Relaxed crystal structures

Ba6Ca2Ru3TaO18 (P3m1), relaxed in r2SCAN:
{"group": "P3m1", "cell": {"a": 5.929, "c": 14.713}, "sites": [["Ba", "1a", 0, 0, 0], ["Ba", "1a", 0, 0, 0.4952], ["Ba", "1b", "1/3", "2/3", 0.1462], ["Ba", "1b", "1/3", "2/3", 0.8367], ["Ba", "1c", "2/3", "1/3", 0.3378], ["Ba", "1c", "2/3", "1/3", 0.64], ["Ca", "1a", 0, 0, 0.2488], ["Ca", "1a", 0, 0, 0.7458], ["Ru", "1b", "1/3", "2/3", 0.4065], ["Ru", "1b", "1/3", "2/3", 0.5884], ["Ru", "1c", "2/3", "1/3", 0.0931], ["Ta", "1c", "2/3", "1/3", 0.903], ["O", "3d", 0.1775, 0.8225, 0.3398], ["O", "3d", 0.1787, 0.8213, 0.6575], ["O", "3d", 0.4843, 0.5157, 0.4982], ["O", "3d", 0.517, 0.483, 1.0018], ["O", "3d", 0.8218, 0.1782, 0.1614], ["O", "3d", 0.8272, 0.1728, 0.8403]]}

CaMn3(P2O7)2 (P21/c), relaxed in r2SCAN:
{"group": "P2_1/c", "cell": {"a": 7.571, "b": 7.704, "c": 9.59, "beta": 111.61}, "sites": [["Ca", "2a", 0, 0, 0], ["Mn", "2b", 0.5, 0, 0], ["Mn", "4e", 0.3074, 0.12, 0.4686], ["P", "4e", 0.1, 0.0705, 0.7057], ["P", "4e", 0.3716, 0.7052, 0.19], ["O", "4e", 0.0982, 0.5297, 0.8002], ["O", "4e", 0.1195, 0.1997, 0.5934], ["O", "4e", 0.1734, 0.6144, 0.1721], ["O", "4e", 0.2253, 0.1187, 0.8687], ["O", "4e", 0.3161, 0.6243, 0.6064], ["O", "4e", 0.4664, 0.5839, 0.113], ["O", "4e", 0.481, 0.7167, 0.3579]]}

NdNiB5O10 (P21/c), relaxed in r2SCAN:
{"group": "P2_1/c", "cell": {"a": 8.623, "b": 7.574, "c": 12.44, "beta": 130.31}, "sites": [["Nd", "4e", 0.0561, 0.1808, 0.2354], ["Ni", "4e", 0.474, 0.588, 0.872], ["B", "4e", 0.0909, 0.6754, 0.6081], ["B", "4e", 0.1574, 0.5982, 1.0001], ["B", "4e", 0.2751, 0.0346, 0.0546], ["B", "4e", 0.3486, 0.5785, 0.2605], ["B", "4e", 0.4824, 0.1873, 0.9133], ["O", "4e", 0.0293, 0.7238, 0.9873], ["O", "4e", 0.0911, 0.1076, 0.9182], ["O", "4e", 0.119, 0.5493, 0.8819], ["O", "4e", 0.2018, 0.7107, 0.2338], ["O", "4e", 0.2333, 0.526, 0.6482], ["O", "4e", 0.3194, 0.5368, 0.1306], ["O", "4e", 0.3208, 0.0884, 0.8054], ["O", "4e", 0.3249, 0.6239, 0.5095], ["O", "4e", 0.429, 0.1511, 0.4315], ["O", "4e", 0.4493, 0.1538, 0.1337]]}

Sc3VO6 (Ia-3), relaxed in r2SCAN:
{"group": "Ia-3", "cell": {"a": 9.727}, "sites": [["V", "8b", 0.25, 0.25, 0.25], ["Sc", "24d", 0.9622, 0, 0.25], ["O", "48e", 0.3885, 0.1578, 0.38]]}

Sc3GaO6 (Ia-3), no spin, relaxed in r2SCAN:
{"group": "Ia-3", "cell": {"a": 9.699}, "sites": [["Ga", "8b", 0.25, 0.25, 0.25], ["Sc", "24d", 0.9619, 0, 0.25], ["O", "48e", 0.3873, 0.1596, 0.3796]]}

Sc3GaO6 (R-3), no spin, relaxed in r2SCAN:
{"group": "R-3", "cell": {"a": 8.773, "c": 10.229}, "sites": [["Sc", "18f", 0.0421, 0.2674, 0.2057], ["Ga", "3a", 0, 0, 0], ["Ga", "3b", 0, 0, 0.5], ["O", "18f", 0.0253, 0.2077, 0.4006], ["O", "18f", 0.0272, 0.1867, 0.8791]]}

Fe5(PO4)4 (P-1), relaxed in r2SCAN:
{"group": "P-1", "cell": {"a": 5.133, "b": 7.818, "c": 8.332, "alpha": 111.76, "beta": 87.28, "gamma": 103.01}, "sites": [["Fe", "1a", 0, 0, 0], ["Fe", "2i", 0.1315, 0.2345, 0.7676], ["Fe", "2i", 0.3539, 0.6084, 0.3217], ["P", "2i", 0.1415, 0.217, 0.4248], ["P", "2i", 0.3719, 0.7008, 0.9769], ["O", "2i", 0.0564, 0.0339, 0.2667], ["O", "2i", 0.0845, 0.7496, 0.4463], ["O", "2i", 0.214, 0.664, 0.1306], ["O", "2i", 0.245, 0.8245, 0.9184], ["O", "2i", 0.2507, 0.3816, 0.3706], ["O", "2i", 0.3543, 0.5048, 0.8299], ["O", "2i", 0.3302, 0.2146, 0.9636], ["O", "2i", 0.3515, 0.1902, 0.5392]]}

Fe5(PO4)4 (P-1), relaxed in r2SCAN:
{"group": "P-1", "cell": {"a": 10.035, "b": 5.934, "c": 4.819, "alpha": 88.86, "beta": 87.63, "gamma": 89.75}, "sites": [["Fe", "1a", 0, 0, 0], ["Fe", "2i", 0.2896, 0.2526, 0.9604], ["Fe", "2i", 0.2333, 0.7438, 0.4795], ["P", "2i", 0.096, 0.2504, 0.4209], ["P", "2i", 0.4022, 0.7538, 0.91], ["O", "2i", 0.101, 0.23, 0.7379], ["O", "2i", 0.3812, 0.7523, 0.2234], ["O", "2i", 0.4514, 0.2473, 0.1743], ["O", "2i", 0.0488, 0.7575, 0.6777], ["O", "2i", 0.1637, 0.0439, 0.2694], ["O", "2i", 0.1728, 0.4523, 0.2969], ["O", "2i", 0.3251, 0.9554, 0.7729], ["O", "2i", 0.3261, 0.5516, 0.7802]]}

MgFe2PdO6 (R3), relaxed in r2SCAN:
{"group": "R3", "cell": {"a": 5.072, "c": 13.815}, "sites": [["Mg", "3a", 0, 0, 0], ["Fe", "3a", 0, 0, 0.2068], ["Fe", "3a", 0, 0, 0.4916], ["Pd", "3a", 0, 0, 0.6965], ["O", "9b", 0.0288, 0.3559, 0.7716], ["O", "9b", 0.037, 0.6792, 0.2693]]}

MgFe2PdO6 (R3), relaxed in r2SCAN+U:
{"group": "R3", "cell": {"a": 5.089, "c": 13.796}, "sites": [["Mg", "3a", 0, 0, 0], ["Fe", "3a", 0, 0, 0.2067], ["Fe", "3a", 0, 0, 0.493], ["Pd", "3a", 0, 0, 0.6968], ["O", "9b", 0.03, 0.3561, 0.7712], ["O", "9b", 0.0375, 0.6759, 0.2694]]}
